Relaxed structures from a DFT study of SiH4 adsorbed on Si-terminated CoSi2(111) precovered with 6.3 CH2CHCH2 per nm²

They can include metastable forms and reference structures, such as a clean host or a free molecule. Learned potentials proposed many of the starting structures, and made any amorphous part.

A slab (C21Co36H39Si73), relaxed in rev-vdW-DF2 with the first 54 atoms held:
169
Lattice="11.3475 0 0 -5.6737 9.8272 0 0 0 30" pbc="T T F"
Si 0 2.184 6
Si 3.783 2.184 6
Si 7.565 2.184 6
Si -1.891 5.46 6
Si 1.891 5.46 6
Si 5.674 5.46 6
Si -3.782 8.735 6
Si 0 8.735 6
Si 3.783 8.735 6
Co 1.891 1.092 6.772
Co 5.674 1.092 6.772
Co 9.456 1.092 6.772
Co 0 4.368 6.772
Co 3.783 4.368 6.772
Co 7.565 4.368 6.772
Co -1.891 7.643 6.772
Co 1.891 7.643 6.772
Co 5.674 7.643 6.772
Si 0 0 7.544
Si 3.783 0 7.544
Si 7.565 0 7.544
Si -1.891 3.276 7.544
Si 1.891 3.276 7.544
Si 5.674 3.276 7.544
Si -3.783 6.552 7.544
Si 0 6.552 7.544
Si 3.783 6.552 7.544
Si 1.891 1.092 9.088
Si 5.674 1.092 9.088
Si 9.456 1.092 9.088
Si 0 4.368 9.088
Si 3.783 4.368 9.088
Si 7.565 4.368 9.088
Si -1.891 7.643 9.088
Si 1.891 7.643 9.088
Si 5.674 7.643 9.088
Co 0 0 9.861
Co 3.783 0 9.861
Co 7.565 0 9.861
Co -1.891 3.276 9.861
Co 1.891 3.276 9.861
Co 5.674 3.276 9.861
Co -3.783 6.552 9.861
Co 0 6.552 9.861
Co 3.783 6.552 9.861
Si 0 2.184 10.633
Si 3.783 2.184 10.633
Si 7.565 2.184 10.633
Si -1.891 5.46 10.633
Si 1.891 5.46 10.633
Si 5.674 5.46 10.633
Si -3.782 8.735 10.633
Si 0 8.735 10.633
Si 3.783 8.735 10.633
Si 1.866 3.249 12.144
Si -1.885 3.283 12.15
Si 5.661 3.256 12.132
Si 3.788 6.528 12.133
Si -5.658 9.81 12.148
Si -1.927 9.788 12.148
Si 1.897 9.813 12.12
Si -3.756 6.531 12.158
Si -0.041 6.507 12.16
Co -0.034 8.701 12.908
Co 3.74 2.147 13.002
Co 7.534 2.154 12.996
Co 1.86 5.426 12.983
Co 5.658 5.425 13.021
Co 3.762 8.706 12.994
Co -0.02 2.184 13.057
Co -1.9 5.445 13.134
Co -3.784 8.691 13.082
Si 5.653 1.054 13.484
Si 9.442 1.068 13.503
Si 3.764 4.351 13.527
Si 1.865 7.627 13.471
Si 5.657 7.62 13.535
Si 1.871 1.065 13.578
Si 7.555 4.338 13.553
Si 0.014 4.38 13.659
Si -1.848 7.653 13.695
Si 4.505 2.57 15.212
Si 0.562 9.05 15.197
Si 8.241 2.499 15.261
Si 0.716 2.59 15.314
Si 2.566 5.835 15.258
Si 6.358 5.809 15.304
Si 4.47 9.109 15.294
Si -1.239 5.837 15.437
Si -3.115 9.102 15.389
Co 2.557 8.07 15.525
Co 6.371 1.42 15.565
Co 2.626 1.489 15.646
Co 10.192 1.469 15.552
Co 4.472 4.755 15.624
Co 6.348 8.002 15.617
Co 8.244 4.679 15.664
Co 0.699 4.783 15.933
Co -1.257 8.009 16.025
Si 0.694 0.406 16.643
Si 8.239 0.377 16.61
Si 4.513 0.478 16.606
Si -1.275 3.562 16.595
Si 2.677 3.629 16.606
Si 6.33 3.613 16.627
Si 4.436 6.936 16.604
Si 0.791 7.002 16.598
Si -3.207 6.851 16.693
C 0.656 4.39 18.049
C -0.878 8.273 18.1
C -0.482 3.428 18.317
C 0.502 7.689 18.34
H 9.768 0.289 18.425
H -0.117 2.399 18.384
C 2.054 3.898 18.381
H 2.908 6.656 18.418
C -1.029 9.75 18.415
C 8.75 0.708 18.478
H 8.894 1.801 18.491
C 6.324 3.288 18.523
H 0.428 5.352 18.505
H 6.733 6.152 18.484
C 3.921 7.1 18.465
H 1.245 8.483 18.47
H -3.764 9.437 18.549
C -4.811 9.776 18.543
H 4.278 2.433 18.616
H 6.986 2.41 18.585
C -3.608 6.601 18.561
H -1.632 7.665 18.593
H 3.768 8.174 18.629
H 5.925 8.857 18.587
H -2.568 4.719 18.915
H 2.665 4.664 18.876
H 3.725 0.149 18.971
H 5.497 0.35 18.962
H 2.056 2.994 19.007
H 6.833 4.095 19.069
H -3.751 7.559 19.077
C 5.04 2.948 19.208
H -1.036 3.652 19.239
H 0.545 7.036 19.227
C -2.726 5.707 19.349
H 4.83 5.421 19.551
C 4.655 6.498 19.607
C 8.128 0.28 19.765
C 0.606 0.746 19.777
H 2.363 9.033 19.948
H -0.433 1.013 19.992
C 4.785 3.199 20.496
C -2.128 6.01 20.508
H 2.586 0.822 20.569
C 1.53 1.079 20.687
H 7.854 2.189 20.676
C 5.05 7.157 20.703
C 7.768 1.103 20.759
H 4.885 8.231 20.83
H 1.727 5.37 20.922
H 3.836 2.92 20.956
H -1.492 5.289 21.027
H -2.252 6.989 20.981
H 5.513 3.708 21.135
H 5.569 6.642 21.514
H 1.255 1.619 21.595
H 7.369 0.711 21.696
H 1.839 7.621 21.849
Si 1.765 6.17 22.179
H 2.94 5.77 23
H 0.514 5.912 22.952

A slab (C21Co36H39Si73), relaxed in rev-vdW-DF2 with the first 54 atoms held:
169
Lattice="11.3475 0 0 -5.6737 9.8272 0 0 0 30" pbc="T T F"
Si 0 2.184 6
Si 3.783 2.184 6
Si 7.565 2.184 6
Si -1.891 5.46 6
Si 1.891 5.46 6
Si 5.674 5.46 6
Si -3.782 8.735 6
Si 0 8.735 6
Si 3.783 8.735 6
Co 1.891 1.092 6.772
Co 5.674 1.092 6.772
Co 9.456 1.092 6.772
Co 0 4.368 6.772
Co 3.783 4.368 6.772
Co 7.565 4.368 6.772
Co -1.891 7.643 6.772
Co 1.891 7.643 6.772
Co 5.674 7.643 6.772
Si 0 0 7.544
Si 3.783 0 7.544
Si 7.565 0 7.544
Si -1.891 3.276 7.544
Si 1.891 3.276 7.544
Si 5.674 3.276 7.544
Si -3.783 6.552 7.544
Si 0 6.552 7.544
Si 3.783 6.552 7.544
Si 1.891 1.092 9.088
Si 5.674 1.092 9.088
Si 9.456 1.092 9.088
Si 0 4.368 9.088
Si 3.783 4.368 9.088
Si 7.565 4.368 9.088
Si -1.891 7.643 9.088
Si 1.891 7.643 9.088
Si 5.674 7.643 9.088
Co 0 0 9.861
Co 3.783 0 9.861
Co 7.565 0 9.861
Co -1.891 3.276 9.861
Co 1.891 3.276 9.861
Co 5.674 3.276 9.861
Co -3.783 6.552 9.861
Co 0 6.552 9.861
Co 3.783 6.552 9.861
Si 0 2.184 10.633
Si 3.783 2.184 10.633
Si 7.565 2.184 10.633
Si -1.891 5.46 10.633
Si 1.891 5.46 10.633
Si 5.674 5.46 10.633
Si -3.782 8.735 10.633
Si 0 8.735 10.633
Si 3.783 8.735 10.633
Si -1.885 3.284 12.15
Si 1.866 3.25 12.144
Si 5.662 3.257 12.132
Si 3.788 6.529 12.133
Si -5.658 9.811 12.148
Si -1.928 9.789 12.148
Si 1.897 9.814 12.12
Si -3.756 6.532 12.158
Si -0.04 6.507 12.16
Co -0.034 8.702 12.908
Co 3.74 2.148 13.001
Co 7.535 2.155 12.996
Co 1.86 5.427 12.983
Co 5.658 5.426 13.021
Co 3.762 8.707 12.994
Co -0.02 2.186 13.057
Co -1.9 5.446 13.134
Co -3.784 8.692 13.082
Si 5.653 1.055 13.483
Si 9.443 1.069 13.504
Si 3.764 4.352 13.526
Si 1.865 7.628 13.471
Si 5.657 7.621 13.535
Si 1.871 1.066 13.577
Si 7.555 4.339 13.553
Si 0.014 4.381 13.659
Si -1.848 7.655 13.696
Si 4.506 2.572 15.211
Si 0.561 9.051 15.197
Si 8.242 2.501 15.261
Si 0.717 2.591 15.314
Si 2.567 5.837 15.258
Si 6.359 5.812 15.303
Si 4.469 9.111 15.294
Si -1.238 5.839 15.438
Si -3.116 9.104 15.389
Co 2.557 8.072 15.526
Co 6.372 1.421 15.563
Co 2.628 1.491 15.644
Co 10.192 1.471 15.552
Co 4.474 4.757 15.624
Co 6.347 8.004 15.618
Co 8.245 4.682 15.664
Co 0.7 4.785 15.933
Co -1.258 8.012 16.026
Si 0.694 0.409 16.643
Si 8.239 0.379 16.61
Si 4.514 0.481 16.605
Si -1.274 3.564 16.596
Si 2.679 3.63 16.604
Si 6.331 3.615 16.626
Si 4.436 6.938 16.605
Si 0.79 7.004 16.599
Si -3.207 6.853 16.693
C 0.662 4.39 18.049
C -0.881 8.279 18.101
C -0.48 3.433 18.317
C 0.497 7.691 18.341
H 9.766 0.279 18.428
H -0.119 2.402 18.387
C 2.058 3.891 18.38
H 2.912 6.623 18.416
C -1.028 9.757 18.415
C 8.753 0.709 18.478
H 8.907 1.801 18.488
C 6.331 3.284 18.521
H 0.439 5.353 18.506
H 6.732 6.144 18.477
C 3.91 7.097 18.464
H 1.243 8.482 18.474
C -4.81 9.78 18.544
H 4.28 2.446 18.629
H 6.978 2.394 18.574
C -3.613 6.602 18.559
H -1.638 7.675 18.595
H 3.725 8.167 18.62
H 5.924 8.863 18.59
H -3.763 9.441 18.55
H -2.556 4.731 18.917
H 2.671 4.651 18.882
H 3.728 0.159 18.972
H 5.5 0.357 18.96
H 2.055 2.983 18.999
H 6.859 4.079 19.067
H -3.768 7.559 19.074
C 5.048 2.962 19.213
H -1.033 3.66 19.239
H 0.537 7.036 19.226
C -2.727 5.717 19.352
H 4.864 5.454 19.568
C 4.658 6.526 19.613
C 8.125 0.293 19.767
C 0.608 0.753 19.776
H -0.432 1.017 19.994
H 2.342 9.048 19.952
C 4.798 3.228 20.5
C -2.141 6.023 20.516
H 2.591 0.843 20.562
C 1.534 1.095 20.683
H 7.885 2.208 20.673
C 5.03 7.207 20.704
C 7.781 1.124 20.76
H 4.832 8.277 20.82
H 1.739 5.354 20.922
H 3.848 2.96 20.966
H -1.502 5.307 21.038
H -2.279 6.999 20.991
H 5.532 3.738 21.131
H 5.562 6.715 21.522
H 1.259 1.637 21.589
H 7.377 0.741 21.698
H 1.794 7.617 21.823
Si 1.752 6.168 22.17
H 0.504 5.891 22.939
H 2.932 5.805 23.001

A slab (C21Co36H39Si73), relaxed in rev-vdW-DF2 with the first 54 atoms held:
169
Lattice="11.3475 0 0 -5.6737 9.8272 0 0 0 30" pbc="T T F"
Si 0 2.184 6
Si 3.783 2.184 6
Si 7.565 2.184 6
Si -1.891 5.46 6
Si 1.891 5.46 6
Si 5.674 5.46 6
Si -3.782 8.735 6
Si 0 8.735 6
Si 3.783 8.735 6
Co 1.891 1.092 6.772
Co 5.674 1.092 6.772
Co 9.456 1.092 6.772
Co 0 4.368 6.772
Co 3.783 4.368 6.772
Co 7.565 4.368 6.772
Co -1.891 7.643 6.772
Co 1.891 7.643 6.772
Co 5.674 7.643 6.772
Si 0 0 7.544
Si 3.783 0 7.544
Si 7.565 0 7.544
Si -1.891 3.276 7.544
Si 1.891 3.276 7.544
Si 5.674 3.276 7.544
Si -3.783 6.552 7.544
Si 0 6.552 7.544
Si 3.783 6.552 7.544
Si 1.891 1.092 9.088
Si 5.674 1.092 9.088
Si 9.456 1.092 9.088
Si 0 4.368 9.088
Si 3.783 4.368 9.088
Si 7.565 4.368 9.088
Si -1.891 7.643 9.088
Si 1.891 7.643 9.088
Si 5.674 7.643 9.088
Co 0 0 9.861
Co 3.783 0 9.861
Co 7.565 0 9.861
Co -1.891 3.276 9.861
Co 1.891 3.276 9.861
Co 5.674 3.276 9.861
Co -3.783 6.552 9.861
Co 0 6.552 9.861
Co 3.783 6.552 9.861
Si 0 2.184 10.633
Si 3.783 2.184 10.633
Si 7.565 2.184 10.633
Si -1.891 5.46 10.633
Si 1.891 5.46 10.633
Si 5.674 5.46 10.633
Si -3.782 8.735 10.633
Si 0 8.735 10.633
Si 3.783 8.735 10.633
Si 1.867 3.25 12.144
Si -1.885 3.283 12.149
Si 5.662 3.256 12.132
Si 3.788 6.529 12.133
Si -5.657 9.81 12.148
Si -1.926 9.789 12.148
Si 1.897 9.813 12.12
Si -3.756 6.531 12.158
Si -0.039 6.507 12.16
Co -0.033 8.702 12.909
Co 3.741 2.148 13.002
Co 7.536 2.155 12.996
Co 1.861 5.426 12.984
Co 5.659 5.425 13.021
Co 3.764 8.707 12.994
Co -0.019 2.185 13.057
Co -1.899 5.445 13.133
Co -3.783 8.691 13.081
Si 5.654 1.055 13.484
Si 9.444 1.068 13.503
Si 3.765 4.352 13.527
Si 1.866 7.628 13.471
Si 5.659 7.62 13.535
Si 1.872 1.065 13.577
Si 7.556 4.339 13.553
Si 0.015 4.38 13.659
Si -1.848 7.653 13.694
Si 4.508 2.573 15.212
Si 0.567 9.054 15.197
Si 8.245 2.501 15.26
Si 0.72 2.591 15.313
Si 2.569 5.837 15.258
Si 6.361 5.811 15.304
Si 4.473 9.11 15.294
Si -1.236 5.839 15.437
Si -3.112 9.104 15.388
Co 2.561 8.072 15.525
Co 6.375 1.423 15.564
Co 2.63 1.491 15.644
Co 10.195 1.47 15.551
Co 4.475 4.757 15.624
Co 6.352 8.004 15.616
Co 8.248 4.681 15.663
Co 0.702 4.785 15.931
Co -1.252 8.013 16.021
Si 0.698 0.409 16.642
Si 8.242 0.38 16.609
Si 4.517 0.481 16.604
Si -1.271 3.563 16.594
Si 2.68 3.631 16.605
Si 6.333 3.615 16.626
Si 4.44 6.938 16.605
Si 0.794 7.004 16.597
Si -3.202 6.853 16.692
C 0.66 4.391 18.048
C -0.872 8.278 18.098
C -0.477 3.428 18.315
C 0.506 7.691 18.34
H 9.772 0.292 18.425
H -0.112 2.399 18.381
C 2.058 3.898 18.381
H 2.916 6.652 18.422
C -1.022 9.755 18.413
C 8.755 0.713 18.477
H 8.9 1.806 18.487
C 6.326 3.296 18.522
H 0.431 5.353 18.504
H 6.743 6.16 18.49
C 3.926 7.103 18.466
H 1.252 8.483 18.471
H -3.756 9.44 18.546
C -4.804 9.777 18.541
H 4.282 2.436 18.613
H 6.993 2.422 18.59
C -3.596 6.605 18.562
H -1.628 7.672 18.588
H 3.767 8.176 18.628
H 5.933 8.858 18.585
H -2.566 4.716 18.909
H 2.669 4.664 18.876
H 3.735 0.155 18.973
H 5.507 0.356 18.956
H 2.059 2.994 19.005
H 6.83 4.107 19.067
H -3.732 7.563 19.079
C 5.042 2.953 19.206
H -1.031 3.65 19.238
H 0.546 7.036 19.225
C -2.713 5.706 19.343
H 4.843 5.431 19.557
C 4.666 6.508 19.608
C 8.132 0.289 19.765
C 0.614 0.746 19.775
H 2.362 9.042 19.949
H -0.425 1.018 19.989
C 4.784 3.203 20.493
C -2.1 6.006 20.495
H 2.592 0.81 20.573
C 1.538 1.072 20.689
H 7.87 2.2 20.674
C 5.066 7.174 20.699
C 7.778 1.114 20.759
H 4.9 8.248 20.82
H 1.749 5.487 20.868
H 3.835 2.921 20.952
H -1.464 5.281 21.008
H -2.213 6.986 20.969
H 5.51 3.713 21.134
H 5.592 6.664 21.509
H 1.263 1.611 21.599
H 7.379 0.725 21.697
H 1.944 7.676 21.921
Si 1.818 6.211 22.168
H 0.559 5.956 22.928
H 2.978 5.722 22.962
